Relaxed structures: P42/mnm IrO2(110) on Cmcm CrB(010)

2 cells of IrO2(110) on 5 of CrB(010), with [001] along [10-2]; the film is strained by +2.8% and +2.6% in the plane and −1.0% along its normal. The learned potential PET-MAD placed the film on the substrate, for up to three pairs of terminations. DFT then relaxed up to 6 Å on each side of the interface, with the rest of the substrate held and the rest of the film rigid, and the same atoms of each slab alone.

The strained slab of P42/mnm IrO2(110) alone (16 Ir and 32 O atoms), relaxed in r2SCAN+rVV10:
48
Lattice="-5.7972 2.9047 0 -2.8986 -5.8094 0 0 0 25.6" pbc="T T F"
O -2.152 -3.094 6.956
O -5.05 -1.641 6.956
O -4.499 -4.17 8.072
O -7.398 -2.718 8.072
Ir -3.601 -2.368 8.092
Ir -6.5 -0.916 8.092
O -2.704 -0.566 8.073
O -5.602 0.886 8.073
Ir -0.703 -0.19 8.17
Ir -3.601 1.263 8.17
O -2.153 -3.097 9.295
O -5.052 -1.644 9.295
O -0.705 -0.195 10.066
O -3.604 1.258 10.066
O -4.156 -3.477 11.23
Ir -2.155 -3.1 11.229
O -7.055 -2.025 11.23
Ir -5.054 -1.647 11.229
O -3.053 -1.271 11.231
O -5.951 0.182 11.231
Ir -2.155 0.53 11.239
Ir -5.053 1.983 11.239
O -0.707 -0.199 12.418
O -3.605 1.253 12.418
O -2.156 -3.099 13.181
O -5.055 -1.647 13.181
O -4.5 -4.169 14.374
O -7.398 -2.717 14.374
Ir -3.604 -2.372 14.375
Ir -6.503 -0.92 14.375
O -2.708 -0.574 14.387
Ir -0.705 -0.193 14.377
O -5.607 0.878 14.387
Ir -3.604 1.26 14.377
O -2.16 -3.109 15.55
O -5.058 -1.657 15.55
O -0.699 -0.176 16.314
O -3.598 1.276 16.314
Ir -2.145 -3.076 17.457
Ir -5.044 -1.624 17.457
Ir -2.144 0.555 17.547
Ir -5.043 2.008 17.547
O -4.143 -3.449 17.585
O -7.041 -1.997 17.585
O -3.043 -1.251 17.582
O -5.942 0.201 17.582
O -0.695 -0.172 18.663
O -3.594 1.281 18.663
